Relaxed structures: P-3m1 SrZn2As2(10-11) on P-3m1 CaCd2As2(10-11)

1 cell of SrZn2As2(10-11) on 1 of CaCd2As2(10-11), with [1-210] along [1-210]; the film is strained by +4.7% and −0.1% in the plane and −0.4% along its normal. The learned potential PET-MAD placed the film on the substrate, for up to three pairs of terminations. DFT then relaxed up to 6 Å on each side of the interface, with the rest of the substrate held and the rest of the film rigid, and the same atoms of each slab alone.

The interface (28 As, 7 Ca, 14 Cd, 7 Sr and 14 Zn atoms), relaxed in r2SCAN+rVV10:
70
Lattice="4.3977 0 0 -2.1988 8.1054 0 0 0 57.6" pbc="T T F"
Cd -0.003 2.01 6.964
As 2.195 3.463 7.106
Ca -0.007 5.504 7.593
As 2.191 7.563 7.724
Cd 2.193 0.717 8.636
Cd 2.199 3.739 9.788
As -0.002 5.152 10.552
Ca 2.196 7.258 10.851
As 2.197 1.271 11.232
Cd 0 2.667 11.868
Cd 0 5.543 13.214
As 2.199 6.967 13.894
Ca 2.199 0.947 14.222
As 0 3.033 14.55
Cd 2.199 4.457 15.23
Cd 2.199 7.333 16.576
As 2.199 0.652 17.256
Ca 0 2.737 17.584
As 2.199 4.822 17.912
Cd 0 6.246 18.592
Cd 2.199 1.017 19.938
As 0 2.441 20.618
Ca 2.199 4.526 20.946
As 0 6.612 21.274
Cd 2.199 8.036 21.954
Cd 0 2.806 23.299
As 2.198 4.218 23.977
Ca 0.004 6.304 24.303
As 0 0.277 24.606
Cd 2.199 1.688 25.244
Cd 2.205 4.642 26.629
As 0.005 6.027 27.398
Ca -2.192 8.084 27.64
As 2.2 2.079 27.866
Cd 0.004 3.491 28.564
Zn 0.012 6.33 29.932
As 2.208 7.501 30.644
Sr 2.206 1.69 30.913
As 0.007 4.043 31.166
Zn 2.21 5.221 31.844
Zn 2.216 7.929 33.16
As 2.212 0.997 33.923
Sr 0.01 3.316 34.145
As 2.21 5.636 34.327
Zn 0.014 6.797 35.069
Zn 2.22 1.417 36.406
As 0.022 2.612 37.153
Sr 2.218 4.921 37.355
As 0.017 7.235 37.56
Zn 0.014 0.324 38.307
Zn 0.021 3.05 39.643
As 2.221 4.245 40.391
Sr 0.019 6.554 40.593
As 0.017 0.762 40.798
Zn 2.213 1.957 41.544
Zn 2.22 4.682 42.881
As 0.022 5.877 43.628
Sr 0.019 0.081 43.83
As 2.216 2.394 44.035
Zn 0.014 3.589 44.782
Zn 0.021 6.315 46.118
As 2.217 7.503 46.824
Sr 2.213 1.707 47.059
As 0.015 4.014 47.286
Zn 2.215 5.216 47.999
Zn -2.179 8.086 49.247
As 2.216 1.097 50.143
Sr 0.014 3.362 50.339
As 2.216 5.646 50.503
Zn 0.019 6.848 50.636

The slab of P-3m1 CaCd2As2(10-11) alone (14 As, 7 Ca and 14 Cd atoms), relaxed in r2SCAN+rVV10:
35
Lattice="4.3977 0 0 -2.1988 8.1054 0 0 0 34.56" pbc="T T F"
Cd -0.003 2.01 6.662
As 2.195 3.463 6.804
Ca -0.007 5.504 7.292
As 2.191 7.563 7.422
Cd 2.193 0.717 8.334
Cd 2.199 3.739 9.486
As -0.002 5.152 10.251
Ca 2.196 7.258 10.549
As 2.197 1.271 10.93
Cd 0 2.667 11.566
Cd 0 5.543 12.912
As 2.199 6.967 13.592
Ca 2.199 0.947 13.92
As 0 3.033 14.248
Cd 2.199 4.457 14.928
Cd 2.199 7.333 16.274
As 2.199 0.652 16.954
Ca 0 2.737 17.282
As 2.199 4.822 17.61
Cd 0 6.246 18.29
Cd 2.199 1.017 19.636
As 0 2.441 20.316
Ca 2.199 4.526 20.644
As 0 6.612 20.972
Cd 2.199 8.036 21.652
Cd 0 2.806 22.998
As 2.2 4.213 23.649
Ca 0 6.322 24.017
As -0.003 0.319 24.323
Cd 2.197 1.745 25.082
Cd 2.198 4.766 26.252
As 0 6.008 27.186
Ca 2.197 8.074 27.266
As 2.197 2.003 27.777
Cd -0.002 3.456 27.911

The strained slab of P-3m1 SrZn2As2(10-11) alone (14 As, 7 Sr and 14 Zn atoms), relaxed in r2SCAN+rVV10:
35
Lattice="4.3977 0 0 -2.1988 8.1054 0 0 0 33.6" pbc="T T F"
Zn 0.017 6.284 6.8
As 2.216 7.486 6.89
Sr 2.215 1.639 7.072
As 0.013 3.916 7.235
Zn 2.212 5.002 8.136
Zn 2.217 7.927 9.385
As 2.218 1.005 10.12
Sr 0.016 3.306 10.336
As 2.213 5.622 10.56
Zn 0.014 6.797 11.279
Zn 2.22 1.417 12.616
As 0.022 2.612 13.363
Sr 2.218 4.921 13.566
As 0.017 7.235 13.771
Zn 0.014 0.324 14.517
Zn 0.021 3.05 15.854
As 2.221 4.245 16.601
Sr 0.019 6.554 16.803
As 0.017 0.762 17.008
Zn 2.213 1.957 17.754
Zn 2.22 4.682 19.091
As 0.022 5.877 19.838
Sr 0.019 0.081 20.04
As 2.216 2.394 20.245
Zn 0.014 3.589 20.992
Zn 0.021 6.315 22.328
As 2.217 7.503 23.034
Sr 2.213 1.707 23.269
As 0.015 4.014 23.496
Zn 2.215 5.216 24.209
Zn -2.179 8.086 25.457
As 2.216 1.097 26.354
Sr 0.014 3.362 26.549
As 2.216 5.646 26.713
Zn 0.019 6.848 26.846
